Relaxed point defects in NaNbSSe (P63mc)

Each is one defect in a periodic cell, named by the atoms that it adds and removes. Nearby atoms may have rearranged, and its site needn't be the most stable one. Unless it was free, the lattice is the bulk crystal's, which may come from another functional.

One interstitial Se atom (Na18Nb18S18Se19, charge -2), loosely relaxed in r2SCAN+rVV10:
73
Lattice="10.4213 0 0 5.2106 9.0251 0 0 0 14.4538" pbc="T T T"
S 3.456 1.998 1.668
S 6.959 1.971 1.792
S 10.363 1.972 1.795
S 5.188 5.039 1.792
S 8.664 4.999 1.82
S 12.124 5.026 1.792
S 6.891 7.988 1.794
S 10.415 7.984 1.793
S 13.864 8.003 1.829
Nb 5.188 2.992 3.25
Nb 8.653 9.014 3.25
Nb 8.654 3.006 3.346
Nb 12.129 2.984 3.254
Nb 6.934 5.988 3.345
Nb 10.383 5.992 3.357
Nb 13.852 6.007 3.353
Nb 12.13 8.987 3.355
Nb 15.581 8.993 3.357
Se 3.446 1.988 4.697
Se 6.929 1.985 5.003
Se 10.4 1.988 5.029
Se 5.186 5.003 4.994
Se 12.132 4.969 5.022
Se 6.931 8.015 5.023
Se 10.368 8.021 5.03
Se 8.655 4.995 5.078
Se 13.859 8 5.071
Se 3.676 2.141 7.109
Na 5.83 3.359 7.07
Na 6.801 0.07 7.198
Na 8.731 2.961 7.205
Na 11.772 3.124 7.183
Na 3.457 5.848 7.195
Na 10.445 6.034 7.186
Na 6.935 6.083 7.2
Na 8.6 8.656 7.193
Na 15.62 9.021 7.193
S 5.195 7.01 9.149
S 1.686 0.977 9.21
S 8.671 0.998 9.152
S 6.987 4.038 9.211
S 10.403 4.032 9.184
S 8.691 6.997 9.183
S 12.17 7.022 9.151
S 5.253 0.999 9.27
S 3.482 4.047 9.26
Nb 3.476 0.009 10.715
Nb 1.741 3.012 10.717
Nb 5.227 3.02 10.742
Nb 8.7 3.004 10.714
Nb 6.948 6.039 10.715
Nb 10.438 6.03 10.709
Nb 13.894 6.028 10.739
Nb 12.172 9.017 10.736
Nb 15.615 9.018 10.715
Se 1.719 0.994 12.384
Se 5.209 0.996 12.404
Se 8.681 1.002 12.394
Se 3.467 4.009 12.407
Se 6.968 4.024 12.391
Se 10.416 4.016 12.381
Se 5.209 7.019 12.398
Se 8.684 7.019 12.377
Se 12.151 7.015 12.4
Na 5.226 3.013 14.388
Na 8.672 3.008 14.406
Na 12.122 3.002 14.386
Na 6.944 6.009 14.405
Na 10.394 6.004 14.402
Na 13.877 6.011 14.408
Na 8.661 9.001 14.387
Na 12.146 9.009 14.409
Na 15.605 9.012 14.408

One interstitial Se atom (Na18Nb18S18Se19, charge +1, atomic moments summing to 0.7 μB), loosely relaxed in r2SCAN+rVV10:
73
Lattice="10.4213 0 0 5.2106 9.0251 0 0 0 14.4538" pbc="T T T"
Na 0.032 0.03 0.024
S 3.527 1.931 1.789
S 6.955 1.931 1.791
S 8.729 5.006 1.833
S 12.173 5 1.832
S 5.244 5.063 1.772
S 10.449 7.943 1.874
S 6.957 8.026 1.916
S 13.952 8.029 1.924
S 10.453 1.983 2.061
Nb 5.236 3.039 3.247
Nb 1.937 3.025 3.366
Nb 8.534 3.034 3.368
Nb 10.451 5.948 3.424
Nb 3.492 5.951 3.365
Nb 6.987 5.958 3.368
Nb 8.754 8.955 3.402
Nb 12.133 8.954 3.398
Nb 5.248 8.948 3.573
Se 3.765 1.994 5.031
Se 6.721 1.994 5.03
Se 5.247 4.982 5.032
Se 8.695 4.97 5.089
Se 12.226 4.966 5.09
Se 7.042 7.829 5.1
Se 13.869 7.832 5.092
Se 10.453 7.955 5.109
Se 1.162 1.71 5.396
Se 9.311 1.725 5.402
Na 3.48 0.023 7.227
Na 7.012 0.024 7.224
Na 10.459 6.034 7.235
Na 5.243 3.048 7.295
Na 3.525 5.996 7.265
Na 6.962 5.997 7.267
Na 5.238 8.95 7.317
Na 1.844 3.185 7.45
Na 8.643 3.196 7.455
S 5.245 1.019 9.146
S 8.713 7.03 9.146
S 12.197 7.032 9.147
S 1.772 1.022 9.165
S 8.713 1.025 9.167
S 3.539 4.038 9.201
S 6.945 4.04 9.203
S 10.456 4.042 9.187
S 5.242 7.024 9.17
Nb 0.037 0.023 10.694
Nb 3.512 0.019 10.685
Nb 6.985 0.018 10.687
Nb 1.781 3.026 10.71
Nb 5.248 3.016 10.722
Nb 8.717 3.028 10.71
Nb 3.514 6.044 10.708
Nb 6.984 6.046 10.707
Nb 10.46 6.044 10.692
Se 1.766 1.007 12.371
Se 5.241 0.993 12.368
Se 8.717 1.008 12.372
Se 3.498 4.027 12.386
Se 6.985 4.027 12.386
Se 10.452 4.022 12.373
Se 5.241 7.049 12.378
Se 8.72 7.037 12.361
Se 12.185 7.036 12.363
Na 1.737 2.975 14.432
Na 5.241 3.009 14.364
Na 8.744 2.976 14.434
Na 6.995 6.048 14.394
Na 10.449 6.002 14.389
Na 13.91 6.048 14.398
Na 8.713 8.983 14.405
Na 12.195 8.982 14.407

One interstitial Se atom (Na18Nb18S18Se19, charge -1, atomic moments summing to 0.7 μB), loosely relaxed in r2SCAN+rVV10:
73
Lattice="10.4213 0 0 5.2106 9.0251 0 0 0 14.4538" pbc="T T T"
S 3.455 1.996 1.711
S 6.964 1.974 1.796
S 10.365 1.972 1.801
S 5.192 5.044 1.795
S 8.667 5.004 1.835
S 12.126 5.035 1.798
S 6.89 7.991 1.8
S 10.423 7.984 1.799
S 13.867 8.005 1.834
Nb 5.221 3.012 3.259
Nb 12.1 3.009 3.265
Nb 8.657 8.973 3.264
Nb 8.66 2.995 3.353
Nb 6.926 6 3.353
Nb 10.395 5.999 3.365
Nb 13.859 6.005 3.357
Nb 12.133 8.995 3.358
Nb 15.587 8.997 3.362
Se 3.45 1.991 4.686
Se 6.932 1.99 5.005
Se 10.407 1.99 5.029
Se 5.191 5.005 5.002
Se 12.136 4.977 5.03
Se 6.932 8.019 5.028
Se 10.378 8.021 5.033
Se 8.66 4.999 5.074
Se 13.863 8.001 5.07
Se 3.653 2.132 7.02
Na 5.819 3.352 7.093
Na 6.827 0.058 7.203
Na 8.729 2.966 7.214
Na 11.76 3.132 7.206
Na 3.463 5.867 7.202
Na 10.444 6.033 7.199
Na 6.938 6.08 7.212
Na 8.603 8.644 7.212
Na 15.616 9.017 7.201
S 1.684 0.975 9.201
S 5.247 0.991 9.248
S 8.67 1 9.152
S 3.477 4.046 9.248
S 6.989 4.038 9.213
S 10.394 4.033 9.189
S 5.198 7.009 9.15
S 8.688 6.99 9.187
S 12.164 7.021 9.151
Nb 3.472 0.006 10.706
Nb 1.736 3.008 10.708
Nb 5.222 3.016 10.724
Nb 8.696 3.003 10.716
Nb 6.946 6.035 10.716
Nb 10.434 6.028 10.71
Nb 13.892 6.029 10.726
Nb 12.168 9.018 10.725
Nb 15.615 9.017 10.71
Se 1.719 0.993 12.377
Se 5.205 0.996 12.392
Se 8.678 0.998 12.387
Se 3.465 4.007 12.393
Se 6.957 4.018 12.386
Se 10.417 4.011 12.379
Se 5.204 7.017 12.388
Se 8.682 7.02 12.377
Se 12.151 7.015 12.391
Na 5.216 3.01 14.387
Na 8.672 3.011 14.399
Na 12.127 3 14.387
Na 6.945 6.008 14.399
Na 10.394 6.003 14.396
Na 13.876 6.012 14.4
Na 8.662 9.004 14.387
Na 12.146 9.009 14.401
Na 15.605 9.01 14.398

One interstitial S atom (Na18Nb18S19Se18, charge -2), loosely relaxed in r2SCAN+rVV10:
73
Lattice="10.4213 0 0 5.2106 9.0251 0 0 0 14.4538" pbc="T T T"
S 3.463 2.007 1.626
S 6.96 1.978 1.81
S 10.378 1.982 1.815
S 5.191 5.041 1.809
S 8.667 5.004 1.833
S 12.132 5.025 1.811
S 6.902 8.001 1.811
S 10.416 7.997 1.81
S 13.869 8.012 1.846
Nb 3.449 0.049 3.263
Nb 1.763 2.967 3.268
Nb 5.154 2.976 3.263
Nb 8.659 3.013 3.362
Nb 6.941 5.994 3.361
Nb 10.387 5.997 3.373
Nb 13.859 6.012 3.37
Nb 12.133 8.998 3.373
Nb 15.592 9.003 3.374
S 3.454 1.995 4.614
Se 6.91 2.004 5.019
Se 10.428 2.004 5.038
Se 5.189 4.985 5.012
Se 12.142 4.959 5.035
Se 6.951 8.034 5.031
Se 10.359 8.038 5.037
Se 8.659 5.001 5.085
Se 13.867 8.01 5.086
Se 3.617 2.046 6.944
Na 0.02 0.016 7.182
Na 6.802 0.071 7.183
Na 8.71 2.967 7.189
Na 11.795 3.144 7.228
Na 5.727 3.316 7.163
Na 3.463 5.875 7.182
Na 10.446 6.024 7.176
Na 6.924 6.053 7.186
Na 8.605 8.601 7.228
S 8.67 0.999 9.14
S 5.199 7.011 9.139
S 12.163 7.019 9.139
S 1.696 0.979 9.202
S 5.228 1.001 9.238
S 3.479 4.029 9.22
S 6.992 4.039 9.212
S 10.391 4.031 9.187
S 8.686 6.977 9.193
Nb 3.473 0.004 10.709
Nb 1.74 3.009 10.706
Nb 5.221 3.014 10.722
Nb 8.698 2.998 10.713
Nb 6.941 6.036 10.716
Nb 10.438 6.028 10.709
Nb 13.893 6.018 10.716
Nb 12.162 9.021 10.715
Nb 15.615 9.018 10.707
Se 1.717 0.993 12.379
Se 5.208 0.996 12.391
Se 8.677 0.993 12.386
Se 3.467 4.008 12.389
Se 6.963 4.019 12.389
Se 10.416 4.014 12.38
Se 5.198 7.019 12.389
Se 8.684 7.014 12.38
Se 12.158 7.018 12.387
Na 5.236 3.022 14.382
Na 8.679 3.007 14.415
Na 12.111 3.012 14.381
Na 6.943 6.016 14.414
Na 10.402 6.01 14.415
Na 13.878 6.008 14.416
Na 8.664 8.992 14.383
Na 12.142 9.015 14.416
Na 15.609 9.015 14.42

One interstitial S atom (Na18Nb18S19Se18, charge -1, atomic moments summing to 0.7 μB), loosely relaxed in r2SCAN+rVV10:
73
Lattice="10.4213 0 0 5.2106 9.0251 0 0 0 14.4538" pbc="T T T"
S 3.464 2.004 1.678
S 6.963 1.982 1.816
S 10.379 1.982 1.82
S 5.193 5.044 1.815
S 8.671 5.008 1.849
S 12.137 5.032 1.817
S 6.9 8.002 1.818
S 10.425 7.997 1.816
S 13.872 8.014 1.849
Nb 3.452 0.005 3.277
Nb 1.731 2.989 3.28
Nb 5.186 2.996 3.273
Nb 8.663 3.002 3.37
Nb 6.929 6.003 3.369
Nb 10.401 6.005 3.377
Nb 13.865 6.012 3.374
Nb 12.137 9.005 3.375
Nb 15.596 9.007 3.376
S 3.459 1.998 4.608
Se 6.914 2.008 5.025
Se 10.432 2.005 5.04
Se 5.19 4.99 5.023
Se 12.147 4.97 5.04
Se 6.949 8.035 5.034
Se 10.372 8.036 5.038
Se 8.666 5.006 5.081
Se 13.871 8.013 5.085
Se 3.589 2.022 6.841
Na 0.018 0.016 7.193
Na 6.825 0.06 7.191
Na 8.706 2.973 7.2
Na 11.791 3.156 7.242
Na 5.697 3.306 7.182
Na 3.456 5.908 7.193
Na 6.922 6.045 7.2
Na 10.446 6.023 7.192
Na 8.608 8.578 7.238
S 8.672 1.001 9.141
S 5.202 7.011 9.14
S 12.155 7.02 9.141
S 1.699 0.978 9.194
S 5.225 0.996 9.218
S 3.475 4.032 9.207
S 6.992 4.036 9.21
S 10.385 4.031 9.19
S 8.684 6.969 9.198
Nb 3.472 0 10.701
Nb 1.737 3.007 10.698
Nb 5.217 3.013 10.708
Nb 8.694 2.998 10.714
Nb 6.941 6.03 10.716
Nb 10.434 6.023 10.711
Nb 13.893 6.022 10.704
Nb 12.161 9.023 10.706
Nb 15.618 9.018 10.7
Se 1.719 0.992 12.371
Se 5.204 0.997 12.379
Se 8.675 0.991 12.378
Se 3.466 4.008 12.377
Se 6.952 4.011 12.383
Se 10.418 4.007 12.378
Se 5.195 7.017 12.379
Se 8.681 7.014 12.379
Se 12.157 7.019 12.378
Na 5.226 3.019 14.384
Na 8.677 3.009 14.408
Na 12.125 3.008 14.384
Na 6.942 6.012 14.408
Na 10.404 6.008 14.406
Na 13.878 6.013 14.406
Na 8.666 8.998 14.385
Na 12.145 9.016 14.407
Na 15.61 9.016 14.408

Na in place of one Nb atom (Na19Nb17S18Se18, charge -4), relaxed in r2SCAN+rVV10:
72
Lattice="10.4213 0 0 5.2106 9.0251 0 0 0 14.4538" pbc="T T T"
Na 10.422 6.009 0.046
Na 5.201 2.993 0.073
Na 8.684 3.007 0.051
Na 12.151 3.015 0.056
Na 6.957 6.002 0.055
Na 13.881 6.009 0.054
Na 8.695 9.004 0.057
Na 12.151 9.005 0.054
Na 5.214 9.018 0.217
S 3.457 1.988 1.929
S 6.949 1.994 1.927
S 10.414 2.147 1.864
S 5.21 5.007 1.931
S 8.696 5.009 1.904
S 12.148 5.014 1.893
S 7.069 7.935 1.865
S 13.779 7.947 1.86
S 10.425 7.998 1.887
Na 5.213 9.016 3.407
Nb 5.202 2.991 3.462
Nb 8.669 3.072 3.46
Nb 12.159 3.082 3.462
Nb 13.826 5.943 3.466
Nb 7.005 5.952 3.468
Nb 10.42 6.006 3.468
Nb 8.76 8.973 3.465
Nb 12.07 8.985 3.46
Se 3.462 1.991 5.138
Se 6.953 1.998 5.136
Se 5.212 5.004 5.141
Se 10.418 2.072 5.182
Se 8.695 5.01 5.173
Se 12.149 5.016 5.185
Se 7.012 7.968 5.182
Se 10.428 8.004 5.185
Se 13.841 7.978 5.182
Na 5.216 9.014 7.076
Na 5.206 2.995 7.163
Na 8.704 2.996 7.174
Na 12.135 3.001 7.173
Na 6.959 6.02 7.176
Na 10.422 6.012 7.203
Na 13.886 6.032 7.173
Na 8.679 8.999 7.17
Na 12.175 9 7.171
S 1.738 0.995 9.136
S 5.216 0.992 9.131
S 8.689 0.994 9.134
S 3.477 4.009 9.13
S 6.947 4.002 9.13
S 10.423 4.006 9.146
S 5.215 7.017 9.137
S 8.686 7.012 9.147
S 12.159 7.011 9.142
Nb 0.01 0 10.676
Nb 3.481 0.001 10.679
Nb 1.747 3.005 10.68
Nb 5.214 3 10.67
Nb 8.684 3.006 10.677
Nb 3.477 6.02 10.677
Nb 6.952 6.007 10.678
Nb 10.43 6.017 10.684
Nb 12.166 9.016 10.677
Se 1.732 0.993 12.369
Se 5.213 0.995 12.371
Se 8.691 0.992 12.369
Se 3.477 4.006 12.367
Se 6.94 4 12.368
Se 10.421 4.005 12.363
Se 5.213 7.018 12.372
Se 8.684 7.013 12.366
Se 12.157 7.013 12.368

Na in place of one Nb atom (Na19Nb17S18Se18, charge -1, atomic moments summing to 0.8 μB), relaxed in r2SCAN+rVV10:
72
Lattice="10.4213 0 0 5.2106 9.0251 0 0 0 14.4538" pbc="T T T"
Na 5.202 2.991 0.035
Na 8.681 3.004 -0.001
Na 12.146 3.004 0.006
Na 6.951 6.006 0
Na 10.423 6.008 -0.001
Na 13.891 6.013 0.006
Na 8.681 9.003 0.007
Na 12.163 9.005 0.007
Na 5.215 9.021 0.17
S 3.45 1.985 1.94
S 6.956 1.985 1.937
S 10.407 2.166 1.864
S 5.208 5.013 1.934
S 8.702 5.018 1.886
S 12.144 5.016 1.903
S 7.079 7.919 1.868
S 13.775 7.94 1.879
S 10.421 7.997 1.908
Na 0.015 0.005 3.399
Nb 5.205 2.994 3.459
Nb 8.675 3.099 3.46
Nb 12.134 3.079 3.459
Nb 7.02 5.947 3.46
Nb 10.41 5.999 3.467
Nb 13.828 5.966 3.458
Nb 8.737 8.958 3.459
Nb 12.098 8.966 3.458
Se 3.456 1.987 5.119
Se 6.957 1.987 5.121
Se 5.21 5.013 5.125
Se 10.412 2.095 5.179
Se 8.699 5.015 5.183
Se 12.151 5.015 5.164
Se 7.023 7.956 5.174
Se 10.424 8.001 5.16
Se 13.837 7.977 5.156
Na 5.218 9.019 7.122
Na 5.208 2.995 7.206
Na 8.704 2.995 7.228
Na 12.139 2.998 7.222
Na 6.953 6.026 7.227
Na 10.425 6.01 7.239
Na 13.893 6.033 7.221
Na 8.672 9 7.22
Na 12.178 9.002 7.217
S 1.735 0.993 9.145
S 5.212 0.993 9.143
S 8.69 0.993 9.145
S 3.475 4.005 9.143
S 6.948 4.004 9.143
S 5.212 7.017 9.146
S 10.423 4.005 9.154
S 8.688 7.011 9.154
S 12.159 7.012 9.153
Nb 6.957 -0.001 10.684
Nb 1.744 3.003 10.684
Nb 5.216 3.004 10.68
Nb 8.69 3.002 10.684
Nb 3.484 6.015 10.684
Nb 6.951 6.014 10.684
Nb 10.428 6.013 10.684
Nb 5.217 9.022 10.682
Nb 8.689 9.023 10.684
Se 1.73 0.989 12.368
Se 5.21 0.995 12.366
Se 8.691 0.989 12.368
Se 3.476 4 12.366
Se 6.943 4 12.365
Se 10.42 4.004 12.359
Se 5.211 7.019 12.368
Se 8.686 7.009 12.36
Se 12.157 7.009 12.361

Na in place of one Nb atom (Na19Nb17S18Se18, charge -3, atomic moments summing to 0.7 μB), relaxed in r2SCAN+rVV10:
72
Lattice="10.4213 0 0 5.2106 9.0251 0 0 0 14.4538" pbc="T T T"
Na 8.686 3.008 0.046
Na 6.958 6.005 0.047
Na 10.425 6.011 0.042
Na 13.882 6.009 0.05
Na 5.208 2.997 0.066
Na 12.149 3.006 0.052
Na 8.688 9.007 0.054
Na 12.152 9.007 0.05
Na 5.212 9.016 0.217
S 3.466 1.994 1.925
S 6.954 1.994 1.928
S 10.409 2.145 1.869
S 5.211 5.013 1.931
S 8.703 5.013 1.897
S 12.146 5.006 1.898
S 7.066 7.931 1.87
S 13.774 7.942 1.865
S 10.417 8.005 1.9
Na 5.21 9.018 3.408
Nb 5.207 2.997 3.461
Nb 8.67 3.085 3.461
Nb 12.165 3.061 3.462
Nb 7.019 5.948 3.464
Nb 13.824 5.95 3.462
Nb 10.413 5.999 3.467
Nb 8.74 8.994 3.461
Nb 12.079 8.986 3.461
Se 3.47 1.995 5.137
Se 6.956 1.997 5.135
Se 5.214 5.011 5.135
Se 10.414 2.072 5.177
Se 8.701 5.013 5.176
Se 12.149 5.006 5.172
Se 7.01 7.964 5.176
Se 10.419 8.007 5.169
Se 13.832 7.973 5.177
Na 5.212 9.013 7.077
Na 5.21 2.998 7.169
Na 8.707 2.996 7.181
Na 12.134 2.996 7.177
Na 6.959 6.022 7.182
Na 10.426 6.013 7.203
Na 13.886 6.027 7.177
Na 8.671 9 7.174
Na 12.174 9 7.174
S 1.735 0.993 9.139
S 5.212 0.994 9.135
S 8.689 0.993 9.139
S 3.474 4.004 9.137
S 6.95 4.003 9.138
S 10.424 4.006 9.149
S 5.212 7.015 9.139
S 8.688 7.012 9.15
S 12.161 7.013 9.148
Nb 6.956 -0.001 10.681
Nb 1.744 3.001 10.682
Nb 5.217 3.004 10.676
Nb 8.691 3.002 10.681
Nb 3.483 6.013 10.681
Nb 6.952 6.014 10.681
Nb 10.429 6.015 10.683
Nb 5.218 9.021 10.679
Nb 8.688 9.024 10.68
Se 1.73 0.99 12.369
Se 5.211 0.996 12.365
Se 8.691 0.989 12.368
Se 3.476 4.001 12.366
Se 6.945 4.001 12.364
Se 10.422 4.004 12.361
Se 5.21 7.016 12.369
Se 8.686 7.011 12.362
Se 12.159 7.012 12.362

Na in place of one Se atom (Na19Nb18S18Se17, charge +1), relaxed in r2SCAN+rVV10:
72
Lattice="10.4213 0 0 5.2106 9.0251 0 0 0 14.4538" pbc="T T T"
S 10.422 2.011 1.831
S 3.481 2.024 1.903
S 6.941 2.019 1.899
S 5.213 5.024 1.95
S 8.666 5.019 1.895
S 12.174 5.02 1.904
S 6.938 8.015 1.894
S 10.414 8.021 1.932
S 13.899 8.021 1.899
Nb 3.442 0.012 3.446
Nb 6.964 0.012 3.448
Nb 10.424 0.048 3.362
Nb 8.726 2.993 3.36
Nb 12.104 2.982 3.368
Nb 10.413 5.988 3.446
Nb 5.21 3.013 3.468
Nb 6.948 6.023 3.469
Nb 13.893 6.023 3.47
Se 3.407 2.011 5.128
Se 7.027 2.013 5.13
Se 8.725 4.95 5.128
Se 12.124 4.956 5.129
Se 10.42 8.024 5.114
Se 6.908 8.097 5.129
Se 13.939 8.099 5.132
Se 5.217 5.024 5.155
Na 10.402 2.01 5.745
Na 3.49 0.001 7.224
Na 6.932 0 7.222
Na 5.212 3.009 7.221
Na 6.961 6.035 7.223
Na 10.422 6.036 7.225
Na 13.883 6.034 7.221
Na 1.965 3.141 7.354
Na 8.454 3.143 7.359
Na 5.212 8.781 7.369
S 1.72 1.023 9.111
S 5.21 1.027 9.137
S 8.7 1.024 9.111
S 10.42 4.003 9.111
S 8.673 7.025 9.138
S 12.168 7.025 9.138
S 3.513 4.046 9.188
S 6.908 4.047 9.188
S 5.211 6.983 9.189
Nb 3.476 0.02 10.662
Nb 6.956 0.019 10.66
Nb 10.427 0.013 10.676
Nb 5.216 3.018 10.707
Nb 8.689 3.026 10.675
Nb 12.164 3.025 10.674
Nb 6.958 6.036 10.707
Nb 10.428 6.028 10.661
Nb 13.894 6.036 10.707
Se 1.739 1.012 12.342
Se 8.678 1.01 12.341
Se 10.42 4.025 12.342
Se 5.208 0.997 12.354
Se 3.466 4.018 12.376
Se 6.951 4.018 12.376
Se 5.209 7.035 12.376
Se 8.698 7.039 12.354
Se 12.142 7.038 12.354
Na 3.476 0.009 14.444
Na 6.939 0.005 14.446
Na 10.418 0.012 14.412
Na 5.21 3.027 14.45
Na 8.684 3.013 14.412
Na 12.157 3.017 14.416
Na 3.48 6.023 14.449
Na 6.94 6.022 14.444
Na 10.421 6.028 14.443

Na in place of one Se atom (Na19Nb18S18Se17, charge -1), relaxed in r2SCAN+rVV10:
72
Lattice="10.4213 0 0 5.2106 9.0251 0 0 0 14.4538" pbc="T T T"
Na 10.422 0.015 0.004
Na 5.209 3.024 0.011
Na 8.672 3.017 0.004
Na 12.147 2.996 0.007
Na 6.93 6.016 0.006
Na 10.429 6.01 0.019
Na 13.88 6.02 0.036
Na 8.71 9.012 0.003
Na 12.164 9.023 0.018
S 3.496 1.997 1.871
S 6.916 2.004 1.884
S 10.386 2.02 1.857
S 5.198 5.023 1.936
S 12.161 4.986 1.91
S 8.661 5.05 1.883
S 6.969 8.007 1.87
S 10.446 8.006 1.914
S 13.909 8.027 1.899
Nb 0.099 0.045 3.364
Nb 6.97 0.021 3.443
Nb 1.721 2.867 3.38
Nb 8.644 3.052 3.361
Nb 10.395 5.981 3.443
Nb 8.694 9.013 3.431
Nb 5.196 3.003 3.453
Nb 6.947 6.033 3.459
Nb 13.885 6.017 3.461
Se 3.43 1.972 5.142
Se 6.999 2.029 5.14
Se 12.12 4.906 5.12
Se 5.207 5.025 5.141
Se 8.693 4.976 5.141
Se 10.45 8.009 5.114
Se 6.953 8.09 5.136
Se 13.973 8.109 5.129
Na 10.344 1.999 5.593
Na 6.958 0.006 7.18
Na 5.209 3.009 7.184
Na 6.952 6.034 7.19
Na 10.426 6.012 7.185
Na 13.879 6.027 7.169
Na 8.718 9.007 7.203
Na 1.913 3.086 7.329
Na 8.482 3.131 7.335
Na 5.236 8.818 7.34
S 1.732 1.008 9.124
S 5.22 1.017 9.133
S 8.7 1.018 9.118
S 10.42 3.996 9.116
S 8.684 7.014 9.136
S 12.166 7.019 9.132
S 3.504 4.032 9.17
S 6.914 4.037 9.18
S 5.211 6.986 9.177
Nb 0.005 0.007 10.679
Nb 3.482 0.009 10.667
Nb 6.959 0.012 10.664
Nb 1.742 3.013 10.677
Nb 5.215 3.011 10.699
Nb 8.689 3.018 10.68
Nb 6.958 6.032 10.703
Nb 10.429 6.017 10.667
Nb 13.895 6.026 10.698
Se 1.74 1.002 12.354
Se 5.214 0.993 12.357
Se 8.681 1.005 12.354
Se 3.464 4.013 12.376
Se 6.945 4.014 12.377
Se 10.421 4.014 12.355
Se 5.202 7.027 12.378
Se 8.699 7.027 12.359
Se 12.148 7.029 12.356

Na in place of one Se atom (Na19Nb18S18Se17, charge -2, atomic moments summing to 2.2 μB), relaxed in r2SCAN+rVV10:
72
Lattice="10.4213 0 0 5.2106 9.0251 0 0 0 14.4538" pbc="T T T"
Na 10.42 0.009 0.02
Na 1.734 3.003 0.018
Na 5.211 3.02 0.015
Na 8.691 2.999 0.017
Na 3.484 6.015 0.016
Na 6.941 6.016 0.011
Na 10.427 6.027 0.013
Na 8.699 9.018 0.015
Na 12.142 9.011 0.014
S 3.503 1.99 1.87
S 6.916 1.982 1.867
S 10.424 2.007 1.878
S 5.213 5.014 1.923
S 8.682 5.049 1.864
S 12.166 5.043 1.868
S 6.976 8.004 1.87
S 10.417 8.016 1.919
S 13.865 8.006 1.871
Nb 8.654 3.025 3.338
Nb 5.211 8.992 3.349
Nb 3.457 0.005 3.442
Nb 1.754 3.016 3.355
Nb 5.209 2.997 3.447
Nb 6.957 6.019 3.443
Nb 10.42 5.99 3.439
Nb 13.886 6.018 3.448
Nb 12.161 9.022 3.443
Se 3.419 2.013 5.138
Se 7.02 2.013 5.134
Se 5.222 5.019 5.133
Se 8.712 4.955 5.124
Se 12.141 4.958 5.138
Se 10.421 8.018 5.121
Se 6.913 8.073 5.123
Se 13.938 8.077 5.134
Na 10.364 2.013 5.505
Na 3.468 0.006 7.191
Na 6.955 0.003 7.189
Na 5.213 3.004 7.175
Na 6.961 6.029 7.177
Na 10.427 6.001 7.191
Na 13.891 6.024 7.175
Na 1.867 3.074 7.319
Na 8.545 3.091 7.339
Na 5.222 8.876 7.329
S 1.734 1.01 9.146
S 5.213 1.01 9.14
S 10.425 4.001 9.144
S 8.691 7.022 9.137
S 12.162 7.019 9.14
S 8.687 1.006 9.151
S 3.499 4.028 9.167
S 6.926 4.031 9.172
S 5.216 6.996 9.17
Nb 0.007 0.011 10.69
Nb 3.474 0.011 10.688
Nb 6.953 0.005 10.688
Nb 1.738 3.012 10.691
Nb 5.22 3.01 10.7
Nb 8.695 3.012 10.692
Nb 6.965 6.032 10.7
Nb 10.431 6.008 10.688
Nb 13.899 6.03 10.699
Se 1.737 1.003 12.377
Se 5.21 0.998 12.369
Se 8.682 1 12.374
Se 3.475 4.013 12.379
Se 6.95 4.014 12.38
Se 10.422 4.007 12.378
Se 5.213 7.024 12.38
Se 8.701 7.028 12.368
Se 12.153 7.021 12.368

Na in place of one S atom (Na19Nb18S17Se18, charge +1), relaxed in r2SCAN+rVV10:
72
Lattice="10.4213 0 0 5.2106 9.0251 0 0 0 14.4538" pbc="T T T"
Na 5.212 3.022 0.031
Na 6.938 6.061 0.005
Na 13.906 6.058 0.009
Na 8.699 8.997 0.018
Na 12.142 8.998 0.021
Na 10.416 2.988 1.148
S 6.973 1.99 1.949
S 8.68 4.949 1.91
S 5.216 5.009 1.917
S 12.162 4.951 1.91
S 10.418 8.001 1.946
S 6.928 8.06 1.929
S 13.915 8.058 1.927
S 3.456 1.987 1.952
Nb 10.423 0.031 3.484
Nb 1.746 2.973 3.539
Nb 5.211 2.998 3.474
Nb 8.665 2.986 3.543
Nb 3.476 6.009 3.454
Nb 6.942 6.01 3.455
Nb 10.413 5.955 3.454
Nb 8.659 9.014 3.473
Nb 12.17 9.015 3.472
Se 5.215 5.021 5.131
Se 6.928 8.019 5.147
Se 10.418 7.986 5.128
Se 13.916 8.023 5.143
Se 3.495 1.994 5.177
Se 6.935 1.99 5.18
Se 10.422 2.004 5.157
Se 8.67 5.012 5.16
Se 12.176 5.01 5.154
Na 10.421 0.035 7.249
Na 6.948 6.041 7.244
Na 13.897 6.041 7.24
Na 8.687 9.02 7.248
Na 12.156 9.019 7.247
Na 5.213 3.032 7.251
Na 8.697 3.013 7.256
Na 12.149 3.013 7.254
Na 10.423 6.013 7.258
S 5.211 1.006 9.148
S 3.462 4.039 9.139
S 6.961 4.04 9.138
S 5.211 7.064 9.135
S 1.744 1.028 9.169
S 8.679 1.028 9.169
S 10.423 4.024 9.187
S 8.707 7.041 9.163
S 12.139 7.04 9.162
Nb 5.217 3.028 10.65
Nb 3.487 0.026 10.7
Nb 6.947 0.026 10.7
Nb 10.427 0.034 10.694
Nb 8.688 3.037 10.708
Nb 12.167 3.035 10.708
Nb 10.43 6.023 10.72
Nb 6.952 6.068 10.664
Nb 13.902 6.067 10.664
Se 3.529 4.075 12.31
Se 6.889 4.078 12.309
Se 1.736 1.015 12.387
Se 5.21 1.04 12.378
Se 8.683 1.016 12.387
Se 10.421 3.993 12.448
Se 5.209 7.041 12.35
Se 8.676 7.034 12.374
Se 12.167 7.035 12.374
Na 2.184 3.018 14.289
Na 8.235 3.023 14.281
Na 5.209 8.957 14.426
Na 10.422 6.066 14.45
